Relaxed surfaces of La4Cu2O (I4/mmm)

Miller indices refer to the conventional cell with roughly a = 5.0 Å, c = 14.5 Å. A slab's termination, or an adsorbate's site, needn't be the most stable one. Unless it was free, the lattice is the bulk crystal's, which may come from another functional.

A (112) slab (12 Cu, 24 La and 6 O atoms), relaxed in RPBE with the first 16 atoms held:
42
Lattice="8.1821 0 0 0 14.2372 0 0 0 25.2547" pbc="T T F"
O 6.634 3.559 11.025
O 6.634 10.678 11.025
Cu 0.051 0 11.797
Cu 0.051 7.119 11.797
La 0.953 3.559 12.233
La 0.953 10.678 12.233
La 5.86 1.78 12.627
La 5.86 5.339 12.627
La 5.86 8.898 12.627
La 5.86 12.458 12.627
La 2.584 0 13.021
La 2.584 7.119 13.021
Cu 3.486 3.559 13.457
Cu 3.486 10.678 13.457
O 5.085 0 14.23
O 5.085 7.119 14.23
O 0.305 0.044 8.383
Cu 1.48 3.592 9.132
Cu 1.454 10.217 9.133
La 2.377 0.298 9.165
La 7.207 1.806 9.254
La 7.304 5.293 9.331
La 2.378 7.181 9.321
La 7.118 8.937 9.292
La 7.445 12.416 9.289
La 4.103 3.716 10.123
La 4.067 10.782 10.107
Cu 4.98 7.071 10.317
Cu 5.043 14.145 10.363
Cu 6.739 3.607 14.938
Cu 6.676 10.77 14.891
La 7.616 6.962 15.132
La 7.652 14.134 15.147
La 1.159 3.497 15.933
La 4.415 5.385 15.923
La 4.602 1.741 15.963
La 4.512 8.872 16.001
La 4.274 12.499 15.966
Cu 2.083 0.461 16.121
Cu 2.057 7.086 16.122
La 1.16 10.38 16.089
O 3.232 10.634 16.872

A (112) slab (12 Cu, 24 La and 6 O atoms), relaxed in RPBE with the first 27 atoms held:
42
Lattice="8.1821 0 0 0 14.2372 0 0 0 25.2547" pbc="T T F"
O 0.305 0.044 7.133
La 2.377 0.298 7.915
Cu 1.48 3.592 7.882
Cu 1.454 10.217 7.883
La 7.207 1.806 8.004
La 7.118 8.937 8.042
La 7.445 12.416 8.039
La 7.304 5.293 8.081
La 2.378 7.181 8.071
La 4.103 3.716 8.873
La 4.067 10.782 8.857
Cu 4.98 7.071 9.067
Cu 5.043 14.145 9.113
O 6.634 3.559 9.775
O 6.634 10.678 9.775
Cu 0.051 0 10.547
Cu 0.051 7.119 10.547
La 0.953 3.559 10.983
La 0.953 10.678 10.983
La 5.86 1.78 11.377
La 5.86 5.339 11.377
La 5.86 8.898 11.377
La 5.86 12.458 11.377
La 2.584 0 11.771
La 2.584 7.119 11.771
Cu 3.486 3.559 12.207
Cu 3.486 10.678 12.207
O 5.098 7.084 13.046
O 5.109 0.042 13.06
Cu 6.673 10.769 13.641
Cu 6.745 3.609 13.685
La 7.623 6.959 13.882
La 7.661 14.134 13.899
La 4.623 1.752 14.745
La 1.159 3.503 14.687
La 4.422 5.377 14.693
La 4.266 12.499 14.73
La 4.511 8.872 14.766
La 1.152 10.368 14.846
Cu 2.09 0.484 14.876
Cu 2.059 7.076 14.882
O 3.225 10.634 15.628

A (112) slab with N added as an adsorbate (12 Cu, 24 La, 1 N and 6 O atoms), relaxed in RPBE with the first 27 atoms held:
43
Lattice="8.1821 0 0 0 14.2372 0 0 0 25.2547" pbc="T T F"
O 0.305 0.044 7.133
La 2.377 0.298 7.915
Cu 1.48 3.592 7.882
Cu 1.454 10.217 7.883
La 7.207 1.806 8.004
La 7.118 8.937 8.042
La 7.445 12.416 8.039
La 7.304 5.293 8.081
La 2.378 7.181 8.071
La 4.103 3.716 8.873
La 4.067 10.782 8.857
Cu 4.98 7.071 9.067
Cu 5.043 14.145 9.113
O 6.634 3.559 9.775
O 6.634 10.678 9.775
Cu 0.051 0 10.547
Cu 0.051 7.119 10.547
La 0.953 3.559 10.983
La 0.953 10.678 10.983
La 5.86 1.78 11.377
La 5.86 5.339 11.377
La 5.86 8.898 11.377
La 5.86 12.458 11.377
La 2.584 0 11.771
La 2.584 7.119 11.771
Cu 3.486 3.559 12.207
Cu 3.486 10.678 12.207
O 5.207 7.14 13.092
O 5.198 14.217 13.087
Cu 6.788 3.479 13.591
Cu 6.774 10.622 13.614
La 7.68 0.108 13.791
La 7.676 7.26 13.79
Cu 2.106 7.06 14.833
La 4.44 8.888 14.751
La 4.567 12.448 14.765
Cu 2.091 14.024 14.827
La 4.428 1.757 14.886
La 1.274 3.74 14.904
La 4.609 5.331 14.886
La 1.232 10.799 14.883
N 3.354 3.597 15.581
O 3.322 10.699 15.663

A (112) slab with N added as an adsorbate (12 Cu, 24 La, 1 N and 6 O atoms), relaxed in RPBE with the first 27 atoms held:
43
Lattice="8.1821 0 0 0 14.2372 0 0 0 25.2547" pbc="T T F"
O 0.305 0.044 7.133
La 2.377 0.298 7.915
Cu 1.48 3.592 7.882
Cu 1.454 10.217 7.883
La 7.207 1.806 8.004
La 7.118 8.937 8.042
La 7.445 12.416 8.039
La 7.304 5.293 8.081
La 2.378 7.181 8.071
La 4.103 3.716 8.873
La 4.067 10.782 8.857
Cu 4.98 7.071 9.067
Cu 5.043 14.145 9.113
O 6.634 3.559 9.775
O 6.634 10.678 9.775
Cu 0.051 0 10.547
Cu 0.051 7.119 10.547
La 0.953 3.559 10.983
La 0.953 10.678 10.983
La 5.86 1.78 11.377
La 5.86 5.339 11.377
La 5.86 8.898 11.377
La 5.86 12.458 11.377
La 2.584 0 11.771
La 2.584 7.119 11.771
Cu 3.486 3.559 12.207
Cu 3.486 10.678 12.207
O 5.096 7.07 13.036
O 5.052 0.034 13.107
Cu 6.784 10.468 13.619
Cu 6.571 3.514 13.664
La 7.635 7.322 13.89
La 7.773 0.535 14.026
N 1.526 1.692 14.649
La 3.923 1.695 14.613
La 4.353 8.814 14.743
La 0.984 3.876 14.788
La 4.62 5.372 14.759
La 4.653 12.401 14.784
Cu 2.101 6.909 14.916
La 1.274 10.906 14.899
Cu 2.033 13.828 14.986
O 3.379 10.691 15.661

A (112) slab (12 Cu, 24 La and 6 O atoms), relaxed in RPBE with the first 27 atoms held:
42
Lattice="8.1821 0 0 0 14.2372 0 0 0 25.2547" pbc="T T F"
O 0.305 0.044 7.133
La 2.377 0.298 7.915
Cu 1.48 3.592 7.882
Cu 1.454 10.217 7.883
La 7.207 1.806 8.004
La 7.118 8.937 8.042
La 7.445 12.416 8.039
La 7.304 5.293 8.081
La 2.378 7.181 8.071
La 4.103 3.716 8.873
La 4.067 10.782 8.857
Cu 4.98 7.071 9.067
Cu 5.043 14.145 9.113
O 6.634 3.559 9.775
O 6.634 10.678 9.775
Cu 0.051 0 10.547
Cu 0.051 7.119 10.547
La 0.953 3.559 10.983
La 0.953 10.678 10.983
La 5.86 1.78 11.377
La 5.86 5.339 11.377
La 5.86 8.898 11.377
La 5.86 12.458 11.377
La 2.584 0 11.771
La 2.584 7.119 11.771
Cu 3.486 3.559 12.207
Cu 3.486 10.678 12.207
O 5.087 0.047 13.05
O 5.111 7.092 13.05
Cu 6.666 10.604 13.637
Cu 6.752 3.52 13.677
La 7.631 0.194 13.882
La 7.65 7.253 13.903
La 4.433 1.746 14.703
La 1.158 3.661 14.694
La 4.619 5.378 14.739
La 4.266 8.868 14.72
La 1.147 10.988 14.843
La 4.513 12.491 14.772
Cu 2.059 0.079 14.896
Cu 2.085 6.66 14.868
O 3.216 10.739 15.625

A (112) slab with O added as an adsorbate (12 Cu, 24 La and 7 O atoms), relaxed in r2SCAN with the first 23 atoms held:
43
Lattice="7.9965 0 0 0 14.1215 0 0 0 25.143" pbc="T T F"
O 0.289 0.03 7.125
La 2.354 0.322 7.916
Cu 1.417 3.571 7.915
La 7.031 1.786 7.977
La 7.131 5.241 8.047
La 6.962 8.846 8.025
Cu 1.404 10.052 7.958
La 7.283 12.3 8.006
La 2.346 7.072 8.053
La 3.973 3.68 8.82
La 3.941 10.675 8.797
Cu 4.88 7.008 9.042
Cu 4.934 14.026 9.11
O 6.438 3.53 9.738
O 6.438 10.591 9.738
Cu 7.964 0 10.489
Cu 7.964 7.061 10.489
La 0.889 3.53 10.942
La 0.889 10.591 10.942
La 5.659 1.765 11.322
La 5.659 5.296 11.322
La 5.659 8.826 11.322
La 5.659 12.356 11.322
La 2.501 0.024 11.763
La 2.487 7.087 11.812
Cu 3.461 3.525 12.235
Cu 3.462 10.569 12.213
O 4.954 0.012 13.022
O 4.952 7.069 13.021
Cu 6.444 3.624 13.532
Cu 6.437 10.685 13.531
La 7.395 6.915 13.763
La 7.408 13.966 13.75
Cu 1.933 0.28 14.711
La 4.379 1.785 14.74
La 4.171 5.338 14.714
La 4.364 8.846 14.734
La 4.139 12.392 14.689
La 1.035 3.35 14.791
Cu 1.928 7.291 14.75
La 1.007 10.367 14.811
O 3.111 3.517 15.588
O 3.089 10.573 15.579

A (112) slab with O added as an adsorbate (12 Cu, 24 La and 7 O atoms), relaxed in r2SCAN with the first 23 atoms held:
43
Lattice="7.9965 0 0 0 14.1215 0 0 0 25.143" pbc="T T F"
O 0.289 0.03 7.125
La 2.354 0.322 7.916
Cu 1.417 3.571 7.915
La 7.031 1.786 7.977
La 7.131 5.241 8.047
La 6.962 8.846 8.025
Cu 1.404 10.052 7.958
La 7.283 12.3 8.006
La 2.346 7.072 8.053
La 3.973 3.68 8.82
La 3.941 10.675 8.797
Cu 4.88 7.008 9.042
Cu 4.934 14.026 9.11
O 6.438 3.53 9.738
O 6.438 10.591 9.738
Cu 7.964 0 10.489
Cu 7.964 7.061 10.489
La 0.889 3.53 10.942
La 0.889 10.591 10.942
La 5.659 1.765 11.322
La 5.659 5.296 11.322
La 5.659 8.826 11.322
La 5.659 12.356 11.322
La 2.477 14.064 11.538
La 2.438 7.156 11.783
Cu 3.467 10.542 12.194
Cu 3.502 3.465 12.26
O 4.795 7.038 13.017
O 5.254 0.057 13.213
Cu 6.207 3.841 13.536
Cu 2.134 1.939 13.55
Cu 6.298 10.641 13.569
La 7.236 6.843 13.855
La 7.725 13.899 13.91
La 3.867 5.262 14.499
La 3.911 12.36 14.547
Cu 1.797 7.199 14.815
La 4.276 8.796 14.752
La 0.886 10.078 14.779
La 4.794 1.661 14.867
La 0.286 3.223 15.216
O 7.049 1.354 15.431
O 2.963 10.573 15.523

A (112) slab (12 Cu, 24 La and 6 O atoms), relaxed in r2SCAN with the first 23 atoms held:
42
Lattice="7.9965 0 0 0 14.1215 0 0 0 25.143" pbc="T T F"
O 0.289 0.03 7.125
La 2.354 0.322 7.916
Cu 1.417 3.571 7.915
La 7.031 1.786 7.977
La 7.131 5.241 8.047
La 6.962 8.846 8.025
Cu 1.404 10.052 7.958
La 7.283 12.3 8.006
La 2.346 7.072 8.053
La 3.973 3.68 8.82
La 3.941 10.675 8.797
Cu 4.88 7.008 9.042
Cu 4.934 14.026 9.11
O 6.438 3.53 9.738
O 6.438 10.591 9.738
Cu 7.964 0 10.489
Cu 7.964 7.061 10.489
La 0.889 3.53 10.942
La 0.889 10.591 10.942
La 5.659 1.765 11.322
La 5.659 5.296 11.322
La 5.659 8.826 11.322
La 5.659 12.356 11.322
La 2.472 0.035 11.764
La 2.45 7.068 11.842
Cu 3.452 10.558 12.218
Cu 3.425 3.529 12.464
O 4.92 0.043 12.999
O 4.884 7.025 12.995
Cu 6.362 10.686 13.541
Cu 6.415 3.586 13.597
La 7.342 6.914 13.848
La 7.405 14.022 13.848
La 0.964 3.532 14.62
Cu 1.945 0.581 14.732
La 4.436 1.731 14.707
La 4.234 5.367 14.693
La 4.317 8.817 14.725
La 0.967 10.261 14.737
La 4.041 12.418 14.668
Cu 1.906 7.015 14.827
O 3.023 10.563 15.54

A (112) slab with O2H added as an adsorbate (12 Cu, 1 H, 24 La and 8 O atoms), relaxed in r2SCAN with the first 23 atoms held:
45
Lattice="7.9965 0 0 0 14.1215 0 0 0 25.143" pbc="T T F"
O 0.289 0.03 7.125
La 2.354 0.322 7.916
Cu 1.417 3.571 7.915
La 7.031 1.786 7.977
La 7.131 5.241 8.047
La 6.962 8.846 8.025
Cu 1.404 10.052 7.958
La 7.283 12.3 8.006
La 2.346 7.072 8.053
La 3.973 3.68 8.82
La 3.941 10.675 8.797
Cu 4.88 7.008 9.042
Cu 4.934 14.026 9.11
O 6.438 3.53 9.738
O 6.438 10.591 9.738
Cu 7.964 0 10.489
Cu 7.964 7.061 10.489
La 0.889 3.53 10.942
La 0.889 10.591 10.942
La 5.659 1.765 11.322
La 5.659 5.296 11.322
La 5.659 8.826 11.322
La 5.659 12.356 11.322
La 2.513 14.009 11.695
La 2.426 7.134 11.795
Cu 3.427 3.451 12.22
Cu 3.474 10.646 12.189
O 4.635 6.968 13.021
O 4.951 0.015 13.086
Cu 1.701 2.216 13.545
Cu 6.362 10.487 13.522
Cu 6.579 3.458 13.612
Cu 1.497 4.706 13.576
La 7.589 0.113 13.789
La 7.714 7.107 14.156
O 1.612 8.389 14.328
La 4.226 5.161 14.547
La 4.28 1.691 14.637
La 1.061 10.606 14.595
La 4.423 12.295 14.725
La 4 8.676 14.761
O 3.133 10.64 15.578
La 0.269 3.258 15.709
O 5.657 6.979 15.686
H 5.864 6.861 16.619

A (112) slab with O2H added as an adsorbate (12 Cu, 1 H, 24 La and 8 O atoms), relaxed in r2SCAN with the first 23 atoms held:
45
Lattice="7.9965 0 0 0 14.1215 0 0 0 25.143" pbc="T T F"
O 0.289 0.03 7.125
La 2.354 0.322 7.916
Cu 1.417 3.571 7.915
La 7.031 1.786 7.977
La 7.131 5.241 8.047
La 6.962 8.846 8.025
Cu 1.404 10.052 7.958
La 7.283 12.3 8.006
La 2.346 7.072 8.053
La 3.973 3.68 8.82
La 3.941 10.675 8.797
Cu 4.88 7.008 9.042
Cu 4.934 14.026 9.11
O 6.438 3.53 9.738
O 6.438 10.591 9.738
Cu 7.964 0 10.489
Cu 7.964 7.061 10.489
La 0.889 3.53 10.942
La 0.889 10.591 10.942
La 5.659 1.765 11.322
La 5.659 5.296 11.322
La 5.659 8.826 11.322
La 5.659 12.356 11.322
La 2.56 14.106 11.428
La 2.489 7.018 11.811
Cu 3.48 10.62 12.077
Cu 3.388 3.564 12.538
O 4.835 0.079 12.997
O 4.859 7.02 12.996
Cu 1.7 1.769 13.389
Cu 6.482 10.438 13.5
Cu 6.32 3.586 13.591
La 7.363 7.182 13.76
La 7.648 13.804 13.96
La 4.31 1.659 14.596
La 3.282 12.461 14.561
La 4.365 5.403 14.737
La 4.124 8.916 14.653
La 0.772 3.981 14.804
Cu 1.893 6.812 14.836
O 1.025 12.5 15.045
O 2.956 10.524 15.659
La 0.632 10.359 15.858
O 7.851 10.466 17.847
H 7.57 10.575 18.755

A (112) slab with H added as an adsorbate (12 Cu, 1 H, 24 La and 6 O atoms), relaxed in r2SCAN with the first 23 atoms held:
43
Lattice="7.9965 0 0 0 14.1215 0 0 0 25.143" pbc="T T F"
O 0.289 0.03 7.125
La 2.354 0.322 7.916
Cu 1.417 3.571 7.915
La 7.031 1.786 7.977
La 7.131 5.241 8.047
La 6.962 8.846 8.025
Cu 1.404 10.052 7.958
La 7.283 12.3 8.006
La 2.346 7.072 8.053
La 3.973 3.68 8.82
La 3.941 10.675 8.797
Cu 4.88 7.008 9.042
Cu 4.934 14.026 9.11
O 6.438 3.53 9.738
O 6.438 10.591 9.738
Cu 7.964 0 10.489
Cu 7.964 7.061 10.489
La 0.889 3.53 10.942
La 0.889 10.591 10.942
La 5.659 1.765 11.322
La 5.659 5.296 11.322
La 5.659 8.826 11.322
La 5.659 12.356 11.322
La 2.484 0.021 11.757
La 2.468 7.066 11.839
Cu 3.456 10.571 12.21
Cu 3.413 3.535 12.428
O 4.943 0.031 13.007
O 4.922 7.056 13.004
Cu 6.394 10.685 13.539
Cu 6.452 3.593 13.564
La 7.352 6.93 13.812
La 7.388 14.026 13.822
Cu 1.928 0.48 14.687
La 4.362 1.795 14.697
La 1.014 3.489 14.713
La 4.22 5.314 14.686
La 4.341 8.828 14.732
La 4.091 12.414 14.677
Cu 1.925 7.12 14.791
La 0.991 10.314 14.756
O 3.056 10.569 15.549
H 3.127 3.534 15.886

A (112) slab with H added as an adsorbate (12 Cu, 1 H, 24 La and 6 O atoms), relaxed in r2SCAN with the first 23 atoms held:
43
Lattice="7.9965 0 0 0 14.1215 0 0 0 25.143" pbc="T T F"
O 0.289 0.03 7.125
La 2.354 0.322 7.916
Cu 1.417 3.571 7.915
La 7.031 1.786 7.977
La 7.131 5.241 8.047
La 6.962 8.846 8.025
Cu 1.404 10.052 7.958
La 7.283 12.3 8.006
La 2.346 7.072 8.053
La 3.973 3.68 8.82
La 3.941 10.675 8.797
Cu 4.88 7.008 9.042
Cu 4.934 14.026 9.11
O 6.438 3.53 9.738
O 6.438 10.591 9.738
Cu 7.964 0 10.489
Cu 7.964 7.061 10.489
La 0.889 3.53 10.942
La 0.889 10.591 10.942
La 5.659 1.765 11.322
La 5.659 5.296 11.322
La 5.659 8.826 11.322
La 5.659 12.356 11.322
La 2.507 14.027 11.473
La 2.462 7.076 11.843
Cu 3.45 10.593 12.186
Cu 3.416 3.561 12.515
O 4.966 0.071 13.038
O 4.855 7.043 13.005
Cu 1.86 1.77 13.439
Cu 6.283 10.68 13.53
Cu 6.359 3.625 13.588
La 7.338 7.058 13.818
La 7.644 13.899 13.866
La 3.659 12.488 14.567
La 4.437 1.7 14.661
La 4.297 5.399 14.716
La 4.251 8.894 14.722
La 0.797 3.937 14.822
Cu 1.887 6.948 14.849
La 0.829 10.25 14.827
H 1.194 12.571 15.026
O 2.953 10.575 15.543

A (112) slab with S added as an adsorbate (12 Cu, 24 La, 6 O and 1 S atoms), relaxed in r2SCAN with the first 23 atoms held:
43
Lattice="7.9965 0 0 0 14.1215 0 0 0 25.143" pbc="T T F"
O 0.289 0.03 7.125
La 2.354 0.322 7.916
Cu 1.417 3.571 7.915
La 7.031 1.786 7.977
La 7.131 5.241 8.047
La 6.962 8.846 8.025
Cu 1.404 10.052 7.958
La 7.283 12.3 8.006
La 2.346 7.072 8.053
La 3.973 3.68 8.82
La 3.941 10.675 8.797
Cu 4.88 7.008 9.042
Cu 4.934 14.026 9.11
O 6.438 3.53 9.738
O 6.438 10.591 9.738
Cu 7.964 0 10.489
Cu 7.964 7.061 10.489
La 0.889 3.53 10.942
La 0.889 10.591 10.942
La 5.659 1.765 11.322
La 5.659 5.296 11.322
La 5.659 8.826 11.322
La 5.659 12.356 11.322
La 2.503 13.941 11.549
La 2.47 7.06 11.848
Cu 3.485 10.588 12.265
Cu 3.432 3.572 12.492
O 4.853 7.037 13.012
O 5.016 0.025 13.106
Cu 1.827 1.817 13.382
Cu 6.333 10.614 13.505
Cu 6.369 3.572 13.591
La 7.359 7.023 13.774
La 7.534 14.039 13.866
La 4.357 1.744 14.648
La 4.309 5.383 14.727
La 4.299 8.853 14.722
La 3.969 12.434 14.714
La 0.796 3.958 14.841
Cu 1.891 6.973 14.864
La 0.905 10.218 14.888
S 6.637 11.876 15.538
O 2.991 10.592 15.586

A (112) slab with S added as an adsorbate (12 Cu, 24 La, 6 O and 1 S atoms), relaxed in r2SCAN with the first 23 atoms held:
43
Lattice="7.9965 0 0 0 14.1215 0 0 0 25.143" pbc="T T F"
O 0.289 0.03 7.125
La 2.354 0.322 7.916
Cu 1.417 3.571 7.915
La 7.031 1.786 7.977
La 7.131 5.241 8.047
La 6.962 8.846 8.025
Cu 1.404 10.052 7.958
La 7.283 12.3 8.006
La 2.346 7.072 8.053
La 3.973 3.68 8.82
La 3.941 10.675 8.797
Cu 4.88 7.008 9.042
Cu 4.934 14.026 9.11
O 6.438 3.53 9.738
O 6.438 10.591 9.738
Cu 7.964 0 10.489
Cu 7.964 7.061 10.489
La 0.889 3.53 10.942
La 0.889 10.591 10.942
La 5.659 1.765 11.322
La 5.659 5.296 11.322
La 5.659 8.826 11.322
La 5.659 12.356 11.322
La 2.524 14.067 11.507
La 2.514 7.033 11.767
Cu 3.484 10.647 12.005
Cu 3.388 3.514 12.553
O 4.872 0.067 13.018
O 4.899 7.061 12.994
Cu 1.718 1.731 13.484
Cu 6.421 3.539 13.612
Cu 6.338 10.814 13.574
La 7.537 7.049 13.711
La 7.356 14.018 13.857
La 3.606 12.435 14.477
La 4.146 8.974 14.646
La 4.336 1.711 14.708
La 4.513 5.516 14.81
Cu 2.003 6.9 14.81
La 0.868 3.951 14.864
La 0.513 9.881 15.259
O 2.59 10.627 15.454
S 6.185 7.654 16.103

A (112) slab with S added as an adsorbate (12 Cu, 24 La, 6 O and 1 S atoms), relaxed in r2SCAN with the first 23 atoms held:
43
Lattice="7.9965 0 0 0 14.1215 0 0 0 25.143" pbc="T T F"
O 0.289 0.03 7.125
La 2.354 0.322 7.916
Cu 1.417 3.571 7.915
La 7.031 1.786 7.977
La 7.131 5.241 8.047
La 6.962 8.846 8.025
Cu 1.404 10.052 7.958
La 7.283 12.3 8.006
La 2.346 7.072 8.053
La 3.973 3.68 8.82
La 3.941 10.675 8.797
Cu 4.88 7.008 9.042
Cu 4.934 14.026 9.11
O 6.438 3.53 9.738
O 6.438 10.591 9.738
Cu 7.964 0 10.489
Cu 7.964 7.061 10.489
La 0.889 3.53 10.942
La 0.889 10.591 10.942
La 5.659 1.765 11.322
La 5.659 5.296 11.322
La 5.659 8.826 11.322
La 5.659 12.356 11.322
La 2.513 14.057 11.636
La 2.49 7.174 11.743
Cu 3.382 3.525 12.143
Cu 3.466 10.519 12.196
O 4.819 0.047 12.994
O 4.951 7.002 13.077
Cu 6.543 3.561 13.537
Cu 6.486 10.645 13.519
La 7.791 0.227 13.813
Cu 1.283 3.12 13.804
La 7.44 6.72 13.802
La 3.929 1.733 14.499
La 3.852 5.23 14.464
Cu 1.939 7.501 14.732
La 1.186 10.469 14.669
La 4.453 8.808 14.763
La 4.486 12.481 14.821
O 3.269 10.68 15.493
La 7.406 3.153 16.014
S 6.106 0.633 16.148

A (112) slab with H added as an adsorbate (12 Cu, 1 H, 24 La and 6 O atoms), relaxed in r2SCAN with the first 23 atoms held:
43
Lattice="7.9965 0 0 0 14.1215 0 0 0 25.143" pbc="T T F"
O 0.289 0.03 7.125
La 2.354 0.322 7.916
Cu 1.417 3.571 7.915
La 7.031 1.786 7.977
La 7.131 5.241 8.047
La 6.962 8.846 8.025
Cu 1.404 10.052 7.958
La 7.283 12.3 8.006
La 2.346 7.072 8.053
La 3.973 3.68 8.82
La 3.941 10.675 8.797
Cu 4.88 7.008 9.042
Cu 4.934 14.026 9.11
O 6.438 3.53 9.738
O 6.438 10.591 9.738
Cu 7.964 0 10.489
Cu 7.964 7.061 10.489
La 0.889 3.53 10.942
La 0.889 10.591 10.942
La 5.659 1.765 11.322
La 5.659 5.296 11.322
La 5.659 8.826 11.322
La 5.659 12.356 11.322
La 2.491 13.955 11.631
La 2.463 7.069 11.85
Cu 3.457 10.568 12.206
Cu 3.421 3.596 12.435
O 4.938 0.038 13.031
O 4.87 7.027 12.996
Cu 1.72 1.936 13.357
Cu 6.364 3.524 13.606
Cu 6.356 10.609 13.561
La 7.347 7.124 13.825
La 7.498 0.023 13.931
La 4.266 1.691 14.653
La 4.354 5.36 14.729
La 4.263 8.807 14.724
La 0.997 10.364 14.707
La 4.231 12.385 14.727
La 0.771 4.082 14.844
Cu 1.911 7.038 14.856
H 5.74 0.003 15.626
O 3.054 10.63 15.553

A (112) slab with H added as an adsorbate (12 Cu, 1 H, 24 La and 6 O atoms), relaxed in r2SCAN with the first 23 atoms held:
43
Lattice="7.9965 0 0 0 14.1215 0 0 0 25.143" pbc="T T F"
O 0.289 0.03 7.125
La 2.354 0.322 7.916
Cu 1.417 3.571 7.915
La 7.031 1.786 7.977
La 7.131 5.241 8.047
La 6.962 8.846 8.025
Cu 1.404 10.052 7.958
La 7.283 12.3 8.006
La 2.346 7.072 8.053
La 3.973 3.68 8.82
La 3.941 10.675 8.797
Cu 4.88 7.008 9.042
Cu 4.934 14.026 9.11
O 6.438 3.53 9.738
O 6.438 10.591 9.738
Cu 7.964 0 10.489
Cu 7.964 7.061 10.489
La 0.889 3.53 10.942
La 0.889 10.591 10.942
La 5.659 1.765 11.322
La 5.659 5.296 11.322
La 5.659 8.826 11.322
La 5.659 12.356 11.322
La 2.494 13.931 11.617
La 2.469 7.082 11.845
Cu 3.458 10.581 12.235
Cu 3.397 3.567 12.438
O 4.956 0.028 13.04
O 4.91 7.059 13.012
Cu 1.677 1.86 13.317
Cu 6.459 3.532 13.581
Cu 6.358 10.668 13.555
La 7.364 7.091 13.796
La 7.439 14.115 13.871
La 4.233 1.806 14.669
La 4.318 5.316 14.701
La 4.299 8.835 14.736
La 0.988 10.306 14.715
La 4.139 12.41 14.66
Cu 1.918 7.053 14.828
La 0.903 3.986 14.926
O 3.036 10.627 15.555
H 3.102 3.582 15.928

A (112) slab (12 Cu, 24 La and 6 O atoms), relaxed in r2SCAN with the first 23 atoms held:
42
Lattice="7.9965 0 0 0 14.1215 0 0 0 25.143" pbc="T T F"
O 0.289 0.03 7.125
La 2.354 0.322 7.916
Cu 1.417 3.571 7.915
La 7.031 1.786 7.977
La 7.131 5.241 8.047
La 6.962 8.846 8.025
Cu 1.404 10.052 7.958
La 7.283 12.3 8.006
La 2.346 7.072 8.053
La 3.973 3.68 8.82
La 3.941 10.675 8.797
Cu 4.88 7.008 9.042
Cu 4.934 14.026 9.11
O 6.438 3.53 9.738
O 6.438 10.591 9.738
Cu 7.964 0 10.489
Cu 7.964 7.061 10.489
La 0.889 3.53 10.942
La 0.889 10.591 10.942
La 5.659 1.765 11.322
La 5.659 5.296 11.322
La 5.659 8.826 11.322
La 5.659 12.356 11.322
La 2.487 13.956 11.617
La 2.453 7.083 11.845
Cu 3.458 10.578 12.232
Cu 3.437 3.571 12.483
O 4.974 0.053 13.048
O 4.869 7.039 13.001
Cu 1.823 1.878 13.42
Cu 6.359 10.639 13.547
Cu 6.354 3.555 13.595
La 7.513 0.017 13.847
La 7.346 7.101 13.824
La 4.361 1.704 14.708
La 4.304 5.375 14.694
La 4.273 8.827 14.736
La 0.978 10.328 14.728
La 4.154 12.396 14.654
La 0.772 4.023 14.831
Cu 1.899 7.046 14.853
O 3.038 10.632 15.555

A (112) slab with H added as an adsorbate (12 Cu, 1 H, 24 La and 6 O atoms), relaxed in RPBE with the first 27 atoms held:
43
Lattice="8.1821 0 0 0 14.2372 0 0 0 25.2547" pbc="T T F"
O 0.305 0.044 7.133
La 2.377 0.298 7.915
Cu 1.48 3.592 7.882
Cu 1.454 10.217 7.883
La 7.207 1.806 8.004
La 7.118 8.937 8.042
La 7.445 12.416 8.039
La 7.304 5.293 8.081
La 2.378 7.181 8.071
La 4.103 3.716 8.873
La 4.067 10.782 8.857
Cu 4.98 7.071 9.067
Cu 5.043 14.145 9.113
O 6.634 3.559 9.775
O 6.634 10.678 9.775
Cu 0.051 0 10.547
Cu 0.051 7.119 10.547
La 0.953 3.559 10.983
La 0.953 10.678 10.983
La 5.86 1.78 11.377
La 5.86 5.339 11.377
La 5.86 8.898 11.377
La 5.86 12.458 11.377
La 2.584 0 11.771
La 2.584 7.119 11.771
Cu 3.486 3.559 12.207
Cu 3.486 10.678 12.207
O 5.092 7.084 13.039
O 5.114 0.032 13.052
Cu 6.674 10.771 13.64
Cu 6.756 3.632 13.683
La 7.628 7.004 13.875
La 7.645 14.14 13.98
La 4.589 1.774 14.7
La 1.156 3.582 14.714
La 4.495 8.889 14.749
La 4.485 5.414 14.757
La 1.16 10.397 14.831
La 4.309 12.544 14.8
Cu 2.079 0.523 14.863
Cu 2.067 7.047 14.885
O 3.23 10.662 15.618
H 5.911 14.204 15.664

A (112) slab with H added as an adsorbate (12 Cu, 1 H, 24 La and 6 O atoms), relaxed in RPBE with the first 27 atoms held:
43
Lattice="8.1821 0 0 0 14.2372 0 0 0 25.2547" pbc="T T F"
O 0.305 0.044 7.133
La 2.377 0.298 7.915
Cu 1.48 3.592 7.882
Cu 1.454 10.217 7.883
La 7.207 1.806 8.004
La 7.118 8.937 8.042
La 7.445 12.416 8.039
La 7.304 5.293 8.081
La 2.378 7.181 8.071
La 4.103 3.716 8.873
La 4.067 10.782 8.857
Cu 4.98 7.071 9.067
Cu 5.043 14.145 9.113
O 6.634 3.559 9.775
O 6.634 10.678 9.775
Cu 0.051 0 10.547
Cu 0.051 7.119 10.547
La 0.953 3.559 10.983
La 0.953 10.678 10.983
La 5.86 1.78 11.377
La 5.86 5.339 11.377
La 5.86 8.898 11.377
La 5.86 12.458 11.377
La 2.584 0 11.771
La 2.584 7.119 11.771
Cu 3.486 3.559 12.207
Cu 3.486 10.678 12.207
O 5.132 0.013 13.059
O 5.153 7.108 13.068
Cu 6.704 10.607 13.636
Cu 6.749 3.51 13.66
La 7.63 0.172 13.867
La 7.634 7.242 13.887
La 4.383 1.794 14.681
La 4.532 5.317 14.719
La 4.327 8.868 14.733
La 1.17 3.678 14.792
Cu 2.073 6.774 14.831
La 1.188 10.936 14.843
La 4.533 12.483 14.785
Cu 2.069 14.206 14.851
O 3.255 10.72 15.645
H 3.306 3.572 15.921
